Relaxed surfaces of In2CdGeN4 (Pmn21)

Miller indices refer to the conventional cell with roughly a = 7.0 Å, b = 5.9 Å, c = 5.6 Å. A slab's termination, or an adsorbate's site, needn't be the most stable one. Unless it was free, the lattice is the bulk crystal's, which may come from another functional.

A (110) slab (6 Cd, 6 Ge, 12 In and 24 N atoms), relaxed in r2SCAN:
48
Lattice="5.5828 0 0 0 9.1348 0 0 0 27.0699" pbc="T T F"
N 2.246 0.32 7.277
Cd 0.121 9.132 7.347
N 4.929 7.12 7.678
In 2.913 7.548 7.782
N 2.14 3.166 8.416
In 0.082 3.295 8.49
Ge 2.755 1.443 8.642
N 4.639 1.482 8.723
N 1.846 6.493 9.276
Ge 5.567 6.562 9.305
N 4.923 4.843 9.703
In 2.778 4.652 9.791
N 2.155 0.815 10.348
In 5.574 0.632 10.511
N 5.034 7.694 10.727
Cd 2.754 7.831 10.92
Cd 5.563 3.971 11.741
N 2.252 4.098 11.839
In 2.773 2.009 12.026
N 4.933 1.829 12.194
In 5.568 7.138 12.737
N 2.137 6.958 12.91
Ge 2.786 5.234 13.221
N 4.645 5.3 13.307
N 1.853 1.159 13.763
Ge 5.578 1.224 13.848
N 4.929 8.635 14.16
In 2.777 8.456 14.333
N 2.142 4.63 14.876
In 5.565 4.449 15.044
N 5.043 2.36 15.231
Cd 2.772 2.488 15.329
Cd 5.546 7.762 16.149
N 2.243 7.9 16.343
In 2.783 5.827 16.559
N 4.946 5.643 16.722
In 5.569 1.806 17.279
N 2.131 1.615 17.367
Ge 2.775 9.032 17.764
N 4.637 9.1 17.794
N 1.847 4.976 18.347
Ge 5.546 5.015 18.428
In 2.874 3.163 18.58
N 4.932 3.293 18.654
In 0.122 8.046 19.288
N 2.138 8.473 19.391
Cd 2.912 6.462 19.723
N 5.037 6.139 19.793

A (010) slab (4 Cd, 4 Ge, 8 In and 16 N atoms), relaxed in r2SCAN:
32
Lattice="5.5828 0 0 0 6.9927 0 0 0 24.655" pbc="T T F"
N 5.078 0 7.127
Cd 2.947 0 7.44
N 4.645 3.496 7.693
Ge 2.91 3.496 7.916
In 5.549 1.672 8.265
In 5.549 5.321 8.265
N 2.117 1.932 8.362
N 2.117 5.06 8.362
N 4.932 1.529 10.411
N 4.932 5.463 10.411
In 2.789 1.73 10.483
In 2.789 5.263 10.483
N 1.835 0 11.221
Ge 5.556 0 11.272
Cd 5.547 3.496 11.317
N 2.232 3.496 11.576
N 5.023 0 13.079
Cd 2.756 0 13.338
Ge 2.764 3.496 13.383
N 4.626 3.496 13.434
In 5.581 1.766 14.172
N 2.141 1.967 14.244
N 2.141 5.026 14.244
In 5.581 5.226 14.172
N 4.909 1.564 16.293
N 4.909 5.429 16.293
In 2.758 1.825 16.39
In 2.758 5.168 16.39
Ge 0.118 0 16.739
N 1.853 0 16.962
Cd 0.155 3.496 17.215
N 2.286 3.496 17.528

A (120) slab (8 Cd, 8 Ge, 16 In and 32 N atoms), relaxed in r2SCAN:
64
Lattice="5.5828 0 0 0 15.1702 0 0 0 24.6389" pbc="T T F"
N 4.638 2.531 7.288
N 2.145 4.259 7.413
In 0.074 4.32 7.532
Ge 2.892 2.64 7.574
N 4.933 8.264 7.879
In 2.917 8.654 8.091
Cd 0.096 10.319 8.183
N 2.235 10.613 8.201
N 5.056 14.249 8.206
Cd 2.914 14.301 8.482
In 5.545 1.047 8.591
N 2.128 1.335 8.56
N 4.93 5.47 9.124
In 2.786 5.319 9.23
N 1.842 7.194 9.202
Ge 5.562 7.247 9.266
Ge 2.765 11.229 9.858
In 5.552 13.191 9.949
N 4.629 11.252 9.965
N 2.119 12.967 10.101
N 4.945 1.807 10.619
In 2.789 2.001 10.598
Cd 5.559 3.983 10.798
N 2.256 4.075 10.935
N 5.029 7.873 10.963
Cd 2.751 7.975 11.204
N 2.127 10.157 11.286
In 5.551 9.938 11.381
N 4.926 14.158 11.846
In 2.774 13.92 11.922
N 1.846 0.686 11.957
Ge 5.565 0.726 12.025
Ge 2.773 4.775 12.614
N 4.638 4.815 12.682
In 5.566 6.751 12.717
N 2.135 6.513 12.793
In 2.76 10.733 13.258
N 4.918 10.514 13.352
Cd 5.542 12.696 13.435
N 5.048 1.426 13.704
N 2.238 12.798 13.676
Cd 2.768 1.517 13.841
In 5.58 3.499 14.041
N 2.154 3.693 14.019
N 4.91 7.704 14.537
In 2.761 7.48 14.69
N 1.838 9.419 14.673
Ge 5.556 9.442 14.781
In 5.577 0.181 15.409
Ge 2.77 13.424 15.373
N 4.634 13.476 15.437
N 2.139 0.031 15.515
In 2.754 4.453 16.048
N 4.92 4.166 16.079
Cd 0.123 6.37 16.157
N 2.265 6.422 16.433
N 5.026 10.058 16.437
Cd 2.888 10.352 16.456
In 0.125 12.017 16.548
N 2.142 12.407 16.76
In 2.865 1.181 17.107
Ge 0.101 2.86 17.065
N 4.936 1.241 17.226
N 1.846 2.97 17.351

A (230) slab (12 Cd, 12 Ge, 24 In and 48 N atoms), relaxed in r2SCAN:
96
Lattice="5.5828 0 0 0 24.0471 0 0 0 26.2778" pbc="T T F"
Cd 0.109 0.906 7.308
N 2.227 1.256 7.279
N 4.906 22.937 7.272
In 2.899 23.339 7.426
N 1.813 22.026 8.701
Ge 5.521 22.014 8.74
Ge 2.74 2.127 8.814
N 4.623 2.158 8.91
N 2.132 3.868 8.866
N 4.933 7.941 8.918
N 4.937 20.283 8.862
In 0.075 3.976 8.957
Cd 0.118 9.978 9.027
N 2.242 10.302 9.023
In 2.916 8.334 9.094
In 2.913 20.318 9.148
N 1.847 6.994 10.342
N 2.135 1.222 10.39
N 4.918 5.298 10.424
Ge 5.567 7.061 10.398
N 5.021 22.961 10.356
In 5.554 0.983 10.509
In 2.773 5.079 10.486
Cd 5.571 19.023 10.536
Ge 2.754 11.127 10.585
Cd 2.736 23.11 10.597
N 4.637 11.151 10.667
N 2.139 12.862 10.698
In 0.079 12.973 10.792
N 4.96 16.91 10.779
N 2.224 19.183 10.82
In 2.933 17.192 10.943
N 5.043 7.877 12.027
N 2.155 10.173 12.141
Cd 5.559 4.064 12.222
Cd 2.76 7.977 12.192
N 1.844 15.944 12.214
In 5.54 22.001 12.209
In 2.753 2.072 12.278
In 5.566 9.959 12.263
N 4.92 14.261 12.279
Ge 5.563 16.028 12.259
N 4.919 1.87 12.39
N 2.252 4.172 12.394
In 2.778 14.029 12.351
Ge 2.784 20.075 12.414
N 2.12 21.816 12.368
N 4.634 20.092 12.464
N 1.842 0.905 13.814
Ge 5.575 0.922 13.864
In 5.57 6.968 13.927
N 5.044 16.825 13.884
N 2.128 19.127 13.888
N 4.912 23.228 13.91
Ge 2.772 4.969 14.019
N 2.129 6.736 13.999
In 2.774 11.038 14.015
In 5.544 18.925 13.999
N 4.635 5.053 14.064
N 4.946 10.824 14.137
Cd 5.552 13.02 14.086
Cd 2.768 16.933 14.056
In 2.748 23.043 14.068
N 2.252 13.12 14.251
In 0.142 3.805 15.335
N 5.015 1.814 15.458
N 2.168 4.087 15.499
In 2.871 8.024 15.485
N 4.93 8.135 15.58
N 1.845 9.846 15.611
Cd 2.78 1.974 15.742
Ge 5.545 9.87 15.693
Cd 5.528 21.934 15.68
In 5.564 15.918 15.792
In 2.763 20.014 15.769
Ge 2.776 13.936 15.88
N 4.639 14.003 15.936
N 2.127 15.699 15.853
N 4.926 19.775 15.888
N 2.23 22.084 15.922
In 0.122 0.679 17.129
In 0.125 12.663 17.184
N 5.033 10.695 17.255
Cd 2.909 11.019 17.251
In 2.866 17.021 17.321
N 2.146 0.714 17.416
N 2.142 13.056 17.36
N 4.923 17.129 17.412
N 1.832 18.84 17.368
Ge 5.532 18.87 17.464
Ge 2.73 23.03 17.538
N 4.605 23.018 17.577
In 0.108 21.705 18.852
N 5.019 19.741 18.999
Cd 2.9 20.091 18.97
N 2.114 22.107 19.006

A (210) slab (8 Cd, 8 Ge, 16 In and 32 N atoms), relaxed in r2SCAN:
64
Lattice="5.5828 0 0 0 13.678 0 0 0 24.8232" pbc="T T F"
N 2.195 0.127 7.124
N 1.872 10.174 7.322
N 2.231 3.68 7.513
N 2.158 6.72 7.604
In 0.114 6.845 7.642
In 0.218 13.658 7.584
Cd 0.102 3.468 7.658
Ge 0.197 10.242 7.776
N 4.901 8.717 8.226
Cd 2.789 11.998 8.191
In 2.758 1.791 8.284
N 5.005 11.787 8.314
Ge 2.744 5.162 8.411
In 2.772 8.594 8.357
N 4.626 5.267 8.49
N 4.89 1.619 8.62
N 2.138 5.175 10.222
N 1.833 1.547 10.296
Ge 5.57 1.622 10.391
In 5.572 5.036 10.453
Cd 5.572 8.544 10.533
N 2.247 8.728 10.498
N 2.139 11.79 10.543
In 5.576 11.939 10.46
N 4.906 0.115 11.267
N 5.011 3.153 11.3
Cd 2.739 3.306 11.347
In 2.764 6.838 11.399
Ge 2.771 10.273 11.407
In 2.751 13.673 11.407
N 4.635 10.335 11.489
N 4.918 6.709 11.646
N 2.127 10.233 13.177
N 1.844 6.607 13.335
In 5.542 3.269 13.416
Ge 5.562 6.669 13.416
In 5.555 10.104 13.425
N 2.219 0.111 13.523
Cd 5.531 13.636 13.476
N 2.115 3.149 13.556
N 4.93 5.152 14.28
N 5.039 8.214 14.325
Cd 2.78 8.399 14.29
Ge 2.779 1.642 14.432
In 2.784 5.003 14.363
In 2.78 11.906 14.37
N 4.624 1.717 14.527
N 4.929 11.767 14.601
N 2.099 1.645 16.203
N 1.834 11.675 16.333
Ge 5.535 11.78 16.412
In 5.55 1.473 16.539
N 2.213 5.155 16.509
In 5.564 8.348 16.466
Cd 5.58 4.944 16.632
N 2.11 8.225 16.597
Ge 2.988 6.7 17.047
In 3.009 3.284 17.24
In 2.905 10.097 17.181
N 4.949 10.222 17.219
Cd 2.893 13.474 17.165
N 5.023 13.262 17.31
N 4.663 6.768 17.501
N 4.986 3.137 17.699
